Relaxed structures from a DFT study of these cases:
- HfCl4 adsorbed on a full inhibitor layer of butylphosphonic acid (bound by BuPO3H2 + OH* → PC4H10O3* + H2O; 3.4 per nm²), less one molecule per cell, on amorphous SiO2 with 4.1 OH per nm²
- the reaction [C4H9O3P]H* + HfCl4 → [C4H9O3P]HfCl3* + HCl at a full inhibitor layer of butylphosphonic acid (bound by BuPO3H2 + OH* → PC4H10O3* + H2O; 3.4 per nm²), less one molecule per cell, on amorphous SiO2 with 4.1 OH per nm²
- the reaction O-H* + HfCl4 → O-HfCl3* + HCl at a full inhibitor layer of butylphosphonic acid (bound by BuPO3H2 + OH* → PC4H10O3* + H2O; 3.4 per nm²) on amorphous SiO2 with 4.1 OH per nm²
- the reaction O-H* + HfCl4 → O-HfCl3* + HCl at a full inhibitor layer of butylphosphonic acid (bound by BuPO3H2 + OH* → PC4H10O3* + H2O; 3.4 per nm²), less one molecule per cell, on amorphous SiO2 with 4.1 OH per nm²
- the reaction [C4H9O3P]H* + HfCl4 → [C4H9O3P]HfCl3* + HCl at a full inhibitor layer of butylphosphonic acid (bound by BuPO3H2 + OH* → PC4H10O3* + H2O; 3.4 per nm²) on amorphous SiO2 with 4.1 OH per nm²
- HfCl4 adsorbed on a full inhibitor layer of butylphosphonic acid (bound by BuPO3H2 + OH* → PC4H10O3* + H2O; 3.4 per nm²) on amorphous SiO2 with 4.1 OH per nm²

They can include metastable forms and reference structures, such as a clean host or a free molecule. Learned potentials proposed many of the starting structures, and made any amorphous part.

A slab (C16Cl4H48HfO68P4Si29), relaxed in r2SCAN+rVV10 with the first 34 atoms held:
170
Lattice="12.0481 0 0 -0.1842 12.0409 0 0 0 30" pbc="T T F"
H 6.495 8.504 6
H 1.397 2.37 6.221
H 5.891 4.253 6.189
H 11.44 11.547 6.236
O 0.269 11.591 6.618
O 0.771 2.226 6.933
O 8.161 3.645 7.092
H 10.633 4.226 7.212
Si 6.606 3.958 7.436
Si 6.571 8.685 7.449
Si 0.771 0.764 7.654
O 7.192 10.182 7.744
H 2.94 4.14 7.884
Si 9.444 3.98 8.027
O 5.941 2.668 8.148
O 7.549 7.546 8.092
O 5.076 8.57 8.086
O 2.237 0.405 8.21
O 6.488 5.182 8.481
O 9.145 0.083 8.704
O 11.695 0.874 8.784
O 9.067 5.368 8.81
O 3.884 10.753 8.875
O 9.703 2.679 8.951
Si 7.654 6.183 8.968
Si 7.948 10.878 9.001
Si 3.326 0.06 9.346
Si 10.2 1.178 9.301
Si 4.285 9.267 9.312
O 8.806 9.659 9.647
O 2.968 8.441 9.835
O 6.863 11.426 10.101
O 5.329 9.28 10.562
O 2.308 11.819 10.685
Si 3.003 4.304 9.334
O 2.965 5.894 9.508
O 4.462 1.171 9.66
Si 5.354 2.521 9.663
O 4.379 3.759 9.982
O 1.8 3.584 10.15
O 7.305 6.468 10.509
Si 2.847 7.039 10.612
O 6.511 2.622 10.807
O 10.331 1.108 10.903
Si 9.214 9.474 11.208
O 1.418 6.835 11.369
O 11.714 3.311 11.522
O 10.701 10.008 11.475
O 4.144 7.039 11.601
Si 1.283 3.32 11.663
O 9.041 7.957 11.715
Si 7.113 11.468 11.715
O 9.009 3.181 11.764
Si 10.435 2.398 11.888
Si 7.687 7.09 11.941
Si 4.992 8.406 11.929
Si 7.58 2.438 12.009
Si 2.002 0.296 12.13
O 7.919 0.861 12.086
O 8.214 10.372 12.086
O 1.939 1.928 12.214
O 0.314 11.83 12.342
O 6.451 7.997 12.487
O 1.688 4.575 12.648
O 5.886 11.23 12.747
Si 1.168 6.114 12.808
O 3.966 9.259 12.848
Si 11.432 10.603 12.781
O 8.003 5.915 12.986
O 0.282 9.363 13.304
O 2.728 11.616 13.269
O 10.743 1.856 13.365
O 11.706 6.087 13.43
O 7.071 2.783 13.515
O 1.922 7.156 13.834
O 10.389 11.256 13.868
Si 3.368 10.277 13.952
H 3.492 3.405 14.272
Si 10.328 0.731 14.42
Si 1.124 8.5 14.384
Si 5.98 11.255 14.398
Si 8.428 5.736 14.53
H 3.532 1.696 14.703
O 9.024 4.254 14.742
H 4.077 6.787 14.659
Si 7.406 1.873 14.827
O 4.975 7.133 14.766
O 6.279 0.733 14.902
O 8.828 1.077 14.888
Si 11.21 6.548 14.923
O 9.62 6.807 14.914
O 2.281 9.502 14.898
O 7.193 10.324 14.893
O 4.55 10.727 14.936
C 3.502 2.708 15.113
O -0.012 7.888 15.376
H 1.365 2.88 15.471
O 7.141 6.059 15.457
O 11.38 0.963 15.661
H 4.427 2.876 15.667
H 9.26 4.15 15.703
H 7.701 10.574 15.68
H 2.147 0.247 15.775
C 2.307 2.926 16.032
O 11.62 5.399 16.024
P 5.718 6.459 16.012
O 7.222 2.746 16.201
H 2.364 3.933 16.454
O 4.942 5.343 16.572
H 6.733 8.507 16.587
O 11.788 10.719 16.597
P 0.054 0.224 16.834
C 1.804 0.516 16.779
H 10.888 10.395 16.844
H 4.298 8.921 16.919
C 6.112 7.789 17.131
C 2.281 1.921 17.184
O 9.56 4.55 17.252
P 10.952 5.032 17.42
H 2.019 11.792 17.455
H 3.297 1.816 17.577
Cl 8.944 10.711 17.65
P 7.322 2.366 17.717
H 0.894 7.199 17.662
C 4.883 8.474 17.728
O 6.212 1.268 17.93
H 6.738 7.343 17.912
O 8.684 1.785 18.028
H 1.666 2.289 18.006
O 11.954 3.951 17.965
H 10.396 7.236 17.983
O 11.468 0.677 18.125
H 5.964 4.173 18.07
H 4.247 7.725 18.211
H 5.913 10.289 18.263
H 7.648 4.56 18.419
C 11.058 6.49 18.442
H 2.062 9.301 18.379
C 6.86 3.824 18.598
C 0.414 7.065 18.636
H 6.418 0.732 18.731
H 11.555 3.42 18.693
C 5.26 9.551 18.745
H 11.669 9.046 18.858
H 4.351 10.083 19.04
H 4.521 5.338 19.138
H 1.033 6.355 19.194
Hf 9.752 0.525 19.325
H 10.6 6.229 19.403
C 0.355 8.406 19.357
C 1.698 9.115 19.394
H 6.943 8.608 19.761
H 2.454 8.515 19.908
H 1.62 10.072 19.914
C 5.945 8.991 19.986
C 6.598 3.628 20.093
C 4.548 5.145 20.213
H 5.929 2.776 20.25
Cl 10.512 2.551 20.413
H 3.898 4.288 20.413
H 5.358 8.174 20.416
H -0.025 8.263 20.373
Cl 7.62 0.22 20.462
H 6.602 5.742 20.523
H 7.533 3.389 20.604
C 5.963 4.873 20.715
H 4.114 6.011 20.717
H 6.068 9.759 20.749
Cl 10.648 11.066 20.797
H 5.946 4.736 21.8

A slab (C16H48O68P4Si29), relaxed in r2SCAN+rVV10 with the first 34 atoms held:
165
Lattice="12.0481 0 0 -0.1842 12.0409 0 0 0 30" pbc="T T F"
H 6.495 8.504 6
H 1.397 2.37 6.221
H 5.891 4.253 6.189
H 11.44 11.547 6.236
O 0.269 11.591 6.618
O 0.771 2.226 6.933
O 8.161 3.645 7.092
H 10.633 4.226 7.212
Si 6.606 3.958 7.436
Si 6.571 8.685 7.449
Si 0.771 0.764 7.654
O 7.192 10.182 7.744
H 2.94 4.14 7.884
Si 9.444 3.98 8.027
O 5.941 2.668 8.148
O 7.549 7.546 8.092
O 5.076 8.57 8.086
O 2.237 0.405 8.21
O 6.488 5.182 8.481
O 9.145 0.083 8.704
O 11.695 0.874 8.784
O 9.067 5.368 8.81
O 3.884 10.753 8.875
O 9.703 2.679 8.951
Si 7.654 6.183 8.968
Si 7.948 10.878 9.001
Si 3.326 0.06 9.346
Si 10.2 1.178 9.301
Si 4.285 9.267 9.312
O 8.806 9.659 9.647
O 2.968 8.441 9.835
O 6.863 11.426 10.101
O 5.329 9.28 10.562
O 2.308 11.819 10.685
Si 2.999 4.3 9.331
O 2.986 5.895 9.475
O 4.468 1.167 9.659
Si 5.354 2.522 9.662
O 4.37 3.751 9.983
O 1.79 3.599 10.152
O 7.321 6.464 10.516
Si 2.854 7.028 10.587
O 6.522 2.64 10.79
O 10.329 1.108 10.904
Si 9.183 9.486 11.224
O 1.419 6.816 11.321
O 11.719 3.283 11.548
O 10.648 10.057 11.521
O 4.147 7.025 11.581
Si 1.288 3.315 11.669
O 9.018 7.974 11.748
Si 7.084 11.499 11.701
O 9.016 3.178 11.801
Si 10.437 2.376 11.922
Si 4.985 8.39 11.922
O 7.925 0.874 12.043
Si 7.574 2.449 12.007
Si 7.68 7.071 11.962
Si 2.01 0.298 12.133
O 8.155 10.368 12.114
O 1.972 1.931 12.209
O 0.312 11.855 12.338
O 6.436 7.977 12.5
O 1.684 4.576 12.648
O 5.825 11.316 12.698
Si 1.158 6.115 12.764
Si 11.431 10.639 12.805
O 3.971 9.241 12.851
O 7.988 5.905 13.018
O 11.681 6.139 13.336
O 0.299 9.389 13.273
O 2.736 11.595 13.255
O 10.749 1.825 13.396
O 7 2.769 13.494
O 1.913 7.154 13.787
Si 3.357 10.259 13.948
O 10.431 11.268 13.949
H 7.909 10.225 14.247
Si 1.121 8.491 14.342
Si 5.936 11.267 14.346
Si 10.258 0.747 14.476
Si 8.453 5.682 14.552
O 8.694 0.996 14.727
H 3.064 3.014 14.741
O 9.05 4.201 14.729
Si 7.331 1.866 14.816
O 7.146 10.317 14.828
O 6.185 0.725 14.919
H 1.539 1.053 14.88
Si 11.23 6.538 14.864
H 4.136 6.586 14.876
O 9.638 6.767 14.914
O 5.01 6.997 14.903
O 2.271 9.483 14.892
O 4.549 10.691 14.933
H 3.983 1.578 15.19
O -0.026 7.901 15.328
C 3.204 2.264 15.523
O 7.209 5.984 15.537
H 9.366 4.074 15.674
C 1.903 1.529 15.798
O 11.034 1.089 15.852
O 11.74 5.364 15.869
H 1.143 2.26 16.077
O 7.209 2.7 16.203
P 5.855 6.489 16.17
H 0.457 10.958 16.221
H 6.866 8.618 16.319
H 3.566 2.779 16.414
H 2.697 11.855 16.671
C 2.031 0.47 16.894
H 4.373 8.839 16.884
O 5.143 5.479 16.962
C 6.338 7.976 17.031
C 0.608 11.615 17.084
O 9.859 4.291 17.177
P 11.353 0.536 17.307
P 11.218 4.883 17.309
H 5.41 0.744 17.432
H 5.967 10.684 17.37
H 1.07 7.121 17.558
C 5.149 8.718 17.645
P 7.083 2.089 17.677
O 10.011 11.594 17.663
H 9.327 0.049 17.803
H 2.257 0.966 17.843
O 5.577 1.606 17.834
O 0.275 3.942 17.823
H 7.06 7.669 17.794
O 8.044 0.982 17.896
H 10.573 7.084 17.863
H 12 2.964 18.011
H 0.728 10.973 17.959
C 5.529 10.096 18.187
O 11.532 1.653 18.267
H 6.375 4.184 18.323
C 11.251 6.356 18.326
H 4.717 8.11 18.445
H 2.326 9.151 18.415
H 8.121 3.979 18.511
C 0.592 6.964 18.529
H 4.61 10.609 18.498
C 7.151 3.516 18.714
H 11.891 8.965 18.742
H 1.225 6.256 19.071
H 7.469 9.634 19.052
H 10.801 6.079 19.285
C 0.529 8.294 19.272
C 1.899 8.945 19.401
C 6.509 10.06 19.351
H 5.998 5.861 19.694
H 6.708 11.065 19.724
H 2.598 8.29 19.927
H 1.851 9.887 19.951
C 6.967 3.224 20.203
H 6.113 9.458 20.173
H 0.093 8.141 20.265
H 5.998 2.744 20.368
H 7.735 2.519 20.533
C 5.949 5.509 20.726
H 8.031 4.965 20.884
H 4.962 5.062 20.866
C 7.05 4.501 21.039
H 6.019 6.38 21.381
H 7.004 4.228 22.097

A slab (C16H48O68P4Si29), relaxed in r2SCAN+rVV10 with the first 34 atoms held:
165
Lattice="12.0481 0 0 -0.1842 12.0409 0 0 0 30" pbc="T T F"
H 6.495 8.504 6
H 1.397 2.37 6.221
H 5.891 4.253 6.189
H 11.44 11.547 6.236
O 0.269 11.591 6.618
O 0.771 2.226 6.933
O 8.161 3.645 7.092
H 10.633 4.226 7.212
Si 6.606 3.958 7.436
Si 6.571 8.685 7.449
Si 0.771 0.764 7.654
O 7.192 10.182 7.744
H 2.94 4.14 7.884
Si 9.444 3.98 8.027
O 5.941 2.668 8.148
O 7.549 7.546 8.092
O 5.076 8.57 8.086
O 2.237 0.405 8.21
O 6.488 5.182 8.481
O 9.145 0.083 8.704
O 11.695 0.874 8.784
O 9.067 5.368 8.81
O 3.884 10.753 8.875
O 9.703 2.679 8.951
Si 7.654 6.183 8.968
Si 7.948 10.878 9.001
Si 3.326 0.06 9.346
Si 10.2 1.178 9.301
Si 4.285 9.267 9.312
O 8.806 9.659 9.647
O 2.968 8.441 9.835
O 6.863 11.426 10.101
O 5.329 9.28 10.562
O 2.308 11.819 10.685
Si 3.009 4.296 9.33
O 3.012 5.892 9.466
O 4.47 1.164 9.659
Si 5.36 2.516 9.663
O 4.377 3.745 9.989
O 1.797 3.6 10.154
O 7.323 6.459 10.52
Si 2.86 7.024 10.575
O 6.53 2.629 10.789
O 10.347 1.104 10.902
Si 9.192 9.48 11.216
O 1.414 6.804 11.282
O 10.674 10.029 11.471
O 11.726 3.289 11.557
O 4.144 7.029 11.58
Si 1.294 3.316 11.671
O 9.029 7.969 11.74
Si 7.094 11.491 11.709
O 9.033 3.171 11.779
Si 10.451 2.369 11.922
Si 4.992 8.392 11.924
O 7.949 0.865 12.041
Si 7.596 2.438 11.996
Si 7.69 7.074 11.961
Si 2.008 0.293 12.135
O 8.169 10.361 12.107
O 1.963 1.927 12.213
O 0.319 11.825 12.349
O 6.443 7.977 12.499
O 1.698 4.584 12.64
Si 1.154 6.123 12.731
O 5.854 11.329 12.734
Si 11.426 10.604 12.775
O 3.998 9.242 12.875
O 8.026 5.921 13.024
O 11.675 6.157 13.296
O 0.259 9.35 13.29
O 2.743 11.607 13.256
O 10.764 1.802 13.393
O 7.044 2.771 13.487
O 1.918 7.159 13.745
O 10.37 11.218 13.868
Si 3.366 10.274 13.953
H 4.364 5.594 14.137
O 5.115 6.168 14.331
Si 1.129 8.475 14.338
Si 10.287 0.693 14.448
Si 5.939 11.304 14.393
Si 8.531 5.612 14.524
H 7.947 10.304 14.451
O 9.173 4.148 14.588
O 8.74 0.986 14.768
Si 7.381 1.876 14.818
O 6.209 0.774 14.934
Si 11.288 6.484 14.859
O 2.264 9.491 14.871
O 7.101 10.31 14.908
O 4.541 10.723 14.947
O 9.694 6.679 14.989
O 0.024 7.839 15.354
H 9.558 3.917 15.491
O 7.275 5.856 15.546
O 11.184 0.869 15.785
O 11.894 5.265 15.751
P 5.717 5.904 15.782
O 7.365 2.809 16.143
H 5.806 8.252 16.096
H 3.372 7.495 16.277
O 5.13 4.707 16.414
H 11.35 10.214 16.354
C 5.478 7.407 16.711
H 0.829 11.01 16.747
O 10.191 3.781 16.903
P 11.529 4.419 17.049
C 11.877 10.78 17.129
O 0.667 3.445 17.203
C 4.02 7.56 17.157
H 3.965 9.711 17.224
P 11.198 0.3 17.277
H 5.095 3.176 17.281
H 0.365 2.524 17.591
H 6.153 7.357 17.571
O 9.574 11.922 17.648
O 5.471 2.382 17.731
P 7.038 2.47 17.666
H 8.98 0.521 17.841
H 3.758 6.713 17.799
C 3.746 8.871 17.889
O 7.674 1.213 18.123
O 11.871 1.298 18.149
H 2.673 8.919 18.1
H 0.335 8.972 18.14
H 6.953 4.76 18.16
H 10.805 6.342 18.232
H 0.504 6.116 18.341
H 8.582 4.105 18.355
C 11.591 5.595 18.399
C -0.077 9.95 18.412
C 7.528 3.926 18.573
H 10.964 9.76 18.798
H 5.598 9.129 19.006
H 1.75 10.874 19.068
C 4.526 9.027 19.188
C 0.788 10.577 19.5
H 4.209 9.92 19.728
H 10.474 4.367 19.781
C 11.419 4.921 19.761
H 4.375 8.166 19.847
H 0.162 4.178 19.9
H 0.324 11.501 19.853
C 7.267 3.791 20.074
H 6.238 3.459 20.248
H 1.534 8.718 20.331
H 6.851 5.878 20.368
H 7.917 3.015 20.489
H 8.527 5.445 20.625
H 10.67 6.681 20.746
C 1.016 9.623 20.662
C 7.5 5.109 20.804
C 11.447 5.924 20.908
H 0.352 6.463 20.891
H 0.068 9.313 21.109
H 1.62 10.082 21.446
H 10.29 4.735 22.301
C 7.238 5.005 22.299
C 11.249 5.257 22.261
H -0.016 4.521 22.452
H 6.202 4.721 22.494
H 7.877 4.248 22.758
H 7.426 5.953 22.806
H 11.266 5.984 23.074

A slab (C16H48O68P4Si29), relaxed in r2SCAN+rVV10 with the first 34 atoms held:
165
Lattice="12.0481 0 0 -0.1842 12.0409 0 0 0 30" pbc="T T F"
H 6.495 8.504 6
H 1.397 2.37 6.221
H 5.891 4.253 6.189
H 11.44 11.547 6.236
O 0.269 11.591 6.618
O 0.771 2.226 6.933
O 8.161 3.645 7.092
H 10.633 4.226 7.212
Si 6.606 3.958 7.436
Si 6.571 8.685 7.449
Si 0.771 0.764 7.654
O 7.192 10.182 7.744
H 2.94 4.14 7.884
Si 9.444 3.98 8.027
O 5.941 2.668 8.148
O 7.549 7.546 8.092
O 5.076 8.57 8.086
O 2.237 0.405 8.21
O 6.488 5.182 8.481
O 9.145 0.083 8.704
O 11.695 0.874 8.784
O 9.067 5.368 8.81
O 3.884 10.753 8.875
O 9.703 2.679 8.951
Si 7.654 6.183 8.968
Si 7.948 10.878 9.001
Si 3.326 0.06 9.346
Si 10.2 1.178 9.301
Si 4.285 9.267 9.312
O 8.806 9.659 9.647
O 2.968 8.441 9.835
O 6.863 11.426 10.101
O 5.329 9.28 10.562
O 2.308 11.819 10.685
Si 3 4.293 9.334
O 3 5.888 9.475
O 4.474 1.163 9.662
Si 5.36 2.519 9.662
O 4.368 3.741 9.989
O 1.788 3.597 10.161
O 7.316 6.465 10.515
Si 2.866 7.025 10.582
O 6.544 2.655 10.773
O 10.338 1.095 10.907
Si 9.193 9.483 11.216
O 1.43 6.814 11.309
O 10.679 10.02 11.467
O 11.735 3.25 11.598
O 4.154 7.028 11.581
Si 1.303 3.304 11.683
O 9.022 7.973 11.743
Si 7.09 11.495 11.704
O 9.051 3.161 11.823
Si 4.99 8.396 11.923
O 7.918 0.879 12.037
Si 10.457 2.335 11.959
Si 7.591 2.458 11.994
Si 7.681 7.079 11.955
Si 2.01 0.29 12.137
O 8.178 10.377 12.107
O 1.986 1.923 12.222
O 0.313 11.839 12.343
O 6.442 7.987 12.502
O 1.698 4.574 12.65
Si 1.169 6.112 12.748
O 5.843 11.308 12.714
Si 11.435 10.604 12.765
O 3.979 9.246 12.853
O 7.994 5.913 13.011
O 11.687 6.164 13.299
O 0.309 9.365 13.252
O 2.733 11.6 13.266
O 10.757 1.762 13.44
O 7.017 2.815 13.47
O 1.931 7.136 13.783
O 10.362 11.195 13.859
Si 3.366 10.267 13.95
Si 1.139 8.482 14.327
H 7.92 10.299 14.365
Si 5.921 11.32 14.371
Si 10.206 0.645 14.459
Si 8.478 5.723 14.539
O 8.656 0.992 14.697
O 9.068 4.243 14.745
H 4.068 6.474 14.713
O 4.983 6.785 14.726
Si 7.312 1.897 14.79
Si 11.255 6.546 14.835
O 6.125 0.808 14.87
O 9.667 6.799 14.886
O 2.286 9.466 14.876
O 7.125 10.385 14.9
O 4.547 10.702 14.939
O 0.003 7.896 15.328
O 7.228 6.067 15.521
H 9.338 4.164 15.701
O 11.805 5.347 15.793
O 10.941 0.726 15.907
P 5.786 6.382 16.044
H 1.275 0.395 16.226
O 7.297 2.784 16.152
H 6.45 8.619 16.329
H 3.722 0.901 16.386
H 1.989 11.011 16.71
O 5.141 5.267 16.77
H 3.933 8.481 16.804
C 5.995 7.874 16.991
C 1.687 12.009 17.038
O 9.816 4.724 17.214
P 11.296 4.851 17.227
C 3.089 0.842 17.271
H 5.142 3.732 17.289
H 11.528 10.426 17.344
P 10.502 0.438 17.42
O 8.948 11.761 17.391
H 2.788 1.859 17.53
O 0.029 3.536 17.459
H 5.128 10.509 17.493
H 8.267 0.247 17.607
P 6.773 2.389 17.614
O 5.267 2.796 17.619
H 1.876 6.061 17.632
C 4.689 8.401 17.592
H 11.457 2.761 17.768
H 6.728 7.645 17.77
O 6.972 0.939 17.89
H 11.483 7.045 18.007
C 11.489 11.274 18.035
H 3.711 0.466 18.086
O 10.537 1.715 18.188
H 4.313 7.676 18.32
C 4.855 9.769 18.251
C 0.831 11.87 18.292
H 7.519 4.49 18.363
C 11.88 6.095 18.379
C 1.352 6.172 18.588
H 3.879 10.08 18.638
H 8.689 3.225 18.685
C 7.627 3.468 18.737
H 0.9 0.806 18.773
H 3.959 5.242 18.981
H 1.594 7.177 18.951
H 6.89 9.614 19.001
H 11.039 10.911 18.964
H 1.357 11.238 19.014
H 1.698 4.139 19.202
H 11.371 5.898 19.328
C 5.882 9.801 19.375
C 1.878 5.145 19.587
H 5.899 10.783 19.849
C 3.359 5.328 19.889
H 5.659 9.052 20.141
C 7.094 3.344 20.165
H 6.017 3.535 20.181
H 3.553 6.311 20.328
H 7.237 2.319 20.523
H 1.3 5.231 20.514
H 3.71 4.574 20.596
H 7.657 5.337 20.727
H 8.872 4.126 21.082
C 7.794 4.318 21.105
C 7.276 4.223 22.532
H 6.205 4.432 22.573
H 7.432 3.222 22.94
H 7.779 4.933 23.191

A slab (C16H48O68P4Si29), relaxed in r2SCAN+rVV10 with the first 34 atoms held:
165
Lattice="12.0481 0 0 -0.1842 12.0409 0 0 0 30" pbc="T T F"
H 6.495 8.504 6
H 1.397 2.37 6.221
H 5.891 4.253 6.189
H 11.44 11.547 6.236
O 0.269 11.591 6.618
O 0.771 2.226 6.933
O 8.161 3.645 7.092
H 10.633 4.226 7.212
Si 6.606 3.958 7.436
Si 6.571 8.685 7.449
Si 0.771 0.764 7.654
O 7.192 10.182 7.744
H 2.94 4.14 7.884
Si 9.444 3.98 8.027
O 5.941 2.668 8.148
O 7.549 7.546 8.092
O 5.076 8.57 8.086
O 2.237 0.405 8.21
O 6.488 5.182 8.481
O 9.145 0.083 8.704
O 11.695 0.874 8.784
O 9.067 5.368 8.81
O 3.884 10.753 8.875
O 9.703 2.679 8.951
Si 7.654 6.183 8.968
Si 7.948 10.878 9.001
Si 3.326 0.06 9.346
Si 10.2 1.178 9.301
Si 4.285 9.267 9.312
O 8.806 9.659 9.647
O 2.968 8.441 9.835
O 6.863 11.426 10.101
O 5.329 9.28 10.562
O 2.308 11.819 10.685
Si 2.999 4.3 9.33
O 2.987 5.895 9.474
O 4.468 1.166 9.66
Si 5.354 2.522 9.662
O 4.369 3.751 9.984
O 1.789 3.599 10.15
O 7.32 6.464 10.517
Si 2.854 7.027 10.586
O 6.523 2.645 10.787
O 10.331 1.11 10.904
Si 9.183 9.486 11.225
O 1.419 6.815 11.319
O 11.721 3.286 11.55
O 10.648 10.056 11.521
O 4.145 7.025 11.582
Si 1.29 3.315 11.668
O 9.016 7.975 11.749
Si 7.085 11.501 11.701
O 9.018 3.18 11.801
Si 10.439 2.378 11.922
Si 4.986 8.391 11.922
O 7.927 0.877 12.035
Si 7.575 2.452 12.003
Si 7.679 7.071 11.963
Si 2.01 0.297 12.133
O 8.156 10.37 12.115
O 1.972 1.931 12.207
O 0.314 11.852 12.34
O 6.435 7.977 12.502
O 1.692 4.575 12.646
O 5.83 11.322 12.704
Si 1.162 6.113 12.763
Si 11.432 10.637 12.807
O 3.976 9.243 12.854
O 7.987 5.906 13.019
O 11.687 6.131 13.339
O 0.295 9.385 13.278
O 2.738 11.597 13.256
O 10.752 1.825 13.395
O 6.996 2.771 13.489
O 1.918 7.155 13.783
Si 3.358 10.26 13.949
O 10.431 11.268 13.949
Si 1.124 8.488 14.342
H 7.905 10.221 14.257
Si 5.936 11.273 14.352
Si 10.254 0.747 14.472
Si 8.458 5.681 14.551
O 8.688 0.995 14.709
H 3.028 3.044 14.734
O 9.048 4.196 14.72
Si 7.331 1.871 14.812
O 7.144 10.323 14.839
O 6.178 0.734 14.925
H 1.523 1.064 14.871
H 4.135 6.474 14.86
Si 11.238 6.53 14.867
O 9.647 6.761 14.912
O 4.995 6.911 14.894
O 2.271 9.485 14.891
O 4.548 10.696 14.936
H 3.96 1.619 15.182
O -0.018 7.892 15.332
C 3.172 2.296 15.517
O 7.228 5.998 15.547
H 9.365 4.063 15.665
C 1.879 1.546 15.789
O 11.019 1.091 15.854
O 11.742 5.354 15.873
H 1.11 2.269 16.064
O 7.215 2.703 16.202
P 5.846 6.438 16.171
H 0.455 10.962 16.221
H 6.774 8.603 16.316
H 3.527 2.817 16.408
H 2.686 11.88 16.666
C 2.015 0.49 16.888
H 4.283 8.769 16.87
O 5.178 5.393 16.955
C 6.265 7.947 17.029
C 0.601 11.623 17.081
H 5.293 0.897 17.206
O 9.857 4.258 17.161
P 11.336 0.53 17.306
P 11.208 4.865 17.306
H 5.821 10.648 17.389
H 1.021 7.15 17.596
C 5.054 8.656 17.638
O 10.002 11.578 17.649
P 7.071 2.04 17.653
H 9.302 0.017 17.764
O 7.991 0.889 17.817
H 2.238 0.99 17.835
O 5.547 1.62 17.796
O 0.267 3.933 17.833
H 6.995 7.668 17.795
H 10.528 7.055 17.854
H 11.99 2.956 18.02
H 0.731 10.984 17.958
C 5.4 10.037 18.196
O 11.507 1.642 18.273
C 11.208 6.336 18.326
H 4.625 8.03 18.427
H 6.459 4.122 18.484
H 4.472 10.526 18.511
H 8.202 3.833 18.577
C 0.535 6.964 18.558
H 2.256 9.153 18.551
C 7.221 3.393 18.78
H 11.804 8.95 18.787
H 1.173 6.258 19.095
H 7.357 9.633 19.053
H 10.745 6.05 19.276
C 0.432 8.276 19.325
C 6.381 10.015 19.359
C 1.788 8.942 19.516
H 6.542 11.021 19.749
H 2.468 8.294 20.073
H 1.703 9.883 20.063
C 7.085 2.978 20.245
H 6.011 9.386 20.172
H -0.035 8.093 20.298
H 6.109 2.513 20.412
H 7.84 2.223 20.486
H 6.494 4.93 20.916
H 8.221 4.638 21
C 7.244 4.175 21.176
C 7.11 3.792 22.643
H 6.133 3.345 22.842
H 7.871 3.062 22.928
H 7.218 4.66 23.295
